Relaxed structures: Ia-3 Gd2O3(110) on F-43m CdSe(110)

2 cells of Gd2O3(110) on 6 of CdSe(110), with [001] along [1-1-1]; the film is strained by −1.2% and −1.2% in the plane and +1.1% along its normal. The learned potential PET-MAD placed the film on the substrate, for up to three pairs of terminations. DFT then relaxed up to 6 Å on each side of the interface, with the rest of the substrate held and the rest of the film rigid, and the same atoms of each slab alone.

The strained slab of Ia-3 Gd2O3(110) alone (80 Gd and 120 O atoms), relaxed in r2SCAN+rVV10:
200
Lattice="8.6421 6.1109 0 -8.6421 12.2218 0 0 0 30.72" pbc="T T F"
O 2.281 2.511 6.554
O 4.485 8.905 6.62
O 2.281 11.677 6.554
O -4.157 11.961 6.62
Gd 4.251 6.701 6.717
Gd -4.391 9.757 6.717
O 4.671 4.519 6.842
O -0.287 5.219 6.779
O -3.971 7.575 6.842
O -0.287 14.385 6.779
Gd 2.253 9.514 6.92
Gd -6.389 12.57 6.92
Gd -2.05 6.448 6.966
Gd -2.051 15.614 6.966
O 0.059 0.803 7.131
Gd 0.256 3.117 7.118
O 0.059 9.969 7.131
Gd 0.256 12.283 7.118
O 2.263 7.185 7.222
O -6.379 10.24 7.222
Gd 3.461 3.239 8.31
Gd 3.461 12.405 8.31
O -3.019 5.414 8.588
Gd 0.881 6.193 8.644
O 5.267 6.944 8.601
O -1.023 7.437 8.561
O -3.375 9.999 8.601
O -3.019 14.58 8.589
Gd 0.881 15.359 8.644
O -1.023 16.604 8.561
Gd 5.21 9.29 8.706
Gd -3.433 12.345 8.706
O 1.399 4.001 8.849
O 1.399 13.168 8.85
O -1.224 2.812 8.856
O 3.033 10.163 8.871
O -1.224 11.979 8.856
O -5.609 13.219 8.871
Gd 7.526 6.622 8.973
Gd -1.116 9.678 8.973
O 2.215 7.083 10.314
O -6.428 10.138 10.314
O 4.118 4.133 10.389
Gd -2.251 6.596 10.421
O -4.524 7.188 10.389
Gd -2.251 15.763 10.421
O 0.38 1.091 10.57
O 0.38 10.258 10.57
Gd 0.073 3.358 10.652
O -0.242 5.615 10.713
Gd 4.375 6.406 10.654
Gd -4.267 9.462 10.654
Gd 0.073 12.524 10.652
O -0.242 14.781 10.713
O 4.642 8.692 10.863
Gd 2.374 9.278 10.882
O -4 11.747 10.863
Gd -6.268 12.334 10.882
O 6.545 5.707 10.97
O -2.097 8.763 10.969
Gd 1.284 6.216 12.311
Gd 1.284 15.382 12.311
O -1.29 2.681 12.391
O -2.895 5.753 12.408
O -1.29 11.847 12.391
O -2.895 14.919 12.408
O 1.352 3.885 12.476
O 1.352 13.052 12.476
Gd 3.581 3.55 12.557
Gd 7.895 6.597 12.554
Gd -0.747 9.652 12.554
O 3.158 10.503 12.638
Gd 3.581 12.717 12.557
O -5.484 13.559 12.638
O 3.507 5.88 12.704
O 1.149 8.416 12.718
O -5.135 8.935 12.704
O -7.493 11.471 12.718
Gd 5.322 9.66 12.802
Gd -3.32 12.715 12.802
O 6.633 5.608 14.149
O -2.01 8.663 14.149
Gd -0.07 3.553 14.226
O 0.135 5.888 14.239
Gd -0.07 12.719 14.226
O 0.135 15.055 14.239
O 4.25 8.421 14.386
O -4.392 11.477 14.386
Gd -2.097 6.411 14.469
Gd 2.222 9.467 14.47
Gd -6.42 12.523 14.47
Gd -2.097 15.578 14.469
O 0.197 1.346 14.555
O 0.197 10.513 14.555
O 4.314 3.878 14.7
Gd 4.519 6.214 14.714
O -4.328 6.933 14.7
Gd -4.123 9.27 14.714
O -2.184 4.161 14.79
O -2.184 13.327 14.79
Gd 7.765 6.218 16.138
Gd -0.877 9.274 16.138
O 0.942 3.888 16.237
O 3.3 10.518 16.221
O 0.942 13.055 16.237
O -5.342 13.574 16.221
O 1.29 8.43 16.302
O -7.352 11.485 16.302
Gd 0.865 6.217 16.383
Gd 5.195 9.283 16.386
Gd -3.447 12.339 16.386
Gd 0.865 15.384 16.383
O 3.096 5.882 16.465
O -1.3 7.069 16.532
O 5.736 7.087 16.549
O -5.546 8.938 16.465
O -2.906 10.143 16.549
O -1.3 16.236 16.532
Gd 3.165 3.554 16.63
Gd 3.165 12.72 16.63
O -2.087 4.033 17.977
O -2.087 13.199 17.977
O -0.185 1.074 18.072
Gd 2.079 9.654 18.055
O -0.185 10.24 18.072
Gd -6.563 12.709 18.055
O 4.693 4.152 18.211
O -3.949 7.208 18.211
Gd 0.064 3.356 18.299
Gd 4.384 6.413 18.299
Gd -4.258 9.469 18.299
Gd 0.064 12.522 18.299
O 4.075 8.674 18.389
O -4.567 11.73 18.389
O 0.311 5.638 18.525
Gd -1.953 6.224 18.541
O 0.311 14.804 18.525
Gd -1.953 15.39 18.541
O 2.215 2.68 18.621
O 2.215 11.846 18.621
Gd 5.622 9.286 19.921
Gd -3.02 12.341 19.921
O 3.018 5.736 19.985
O -5.624 8.792 19.985
O 1.422 8.773 20.005
O -7.22 11.829 20.005
O 5.695 6.934 20.074
O -2.947 9.99 20.074
Gd 3.593 3.535 20.159
Gd 7.901 6.609 20.152
O -1.157 7.468 20.249
Gd -0.741 9.665 20.152
Gd 3.593 12.701 20.159
O -1.157 16.634 20.249
O -0.802 2.844 20.346
O -3.16 5.372 20.322
O -0.802 12.01 20.346
O -3.16 14.539 20.322
Gd 0.988 6.613 20.376
Gd 0.988 15.779 20.376
O 2.322 2.511 21.741
O 4.403 8.904 21.746
O 2.322 11.677 21.741
O -4.239 11.96 21.746
Gd 4.243 6.57 21.789
Gd -4.399 9.625 21.789
O -0.084 5.377 21.986
O -0.084 14.543 21.986
O 4.497 4.394 22.105
Gd -2.133 6.442 22.142
O -4.145 7.449 22.105
Gd 2.211 9.441 22.077
Gd -6.431 12.496 22.077
Gd -2.133 15.608 22.142
O -0.009 0.813 22.267
O -0.009 9.98 22.267
Gd 0.191 3.168 22.395
O 2.135 7.181 22.393
O -6.507 10.236 22.393
Gd 0.191 12.335 22.395
Gd 3.411 3.024 23.596
O -3.145 5.266 23.623
Gd 3.411 12.191 23.596
O -3.145 14.432 23.623
O 5.303 6.932 23.683
O -3.339 9.987 23.683
Gd 0.85 6.185 23.758
O -0.892 7.505 23.809
Gd 5.156 9.265 23.77
Gd -3.486 12.32 23.77
Gd 0.85 15.352 23.758
O -0.892 16.671 23.809
O -1.277 2.698 23.933
O -1.277 11.864 23.933
O 1.592 4.194 24.006
Gd 7.353 6.618 23.974
Gd -1.289 9.674 23.974
O 3.052 10.035 24.022
O -5.59 13.09 24.022
O 1.592 13.36 24.006
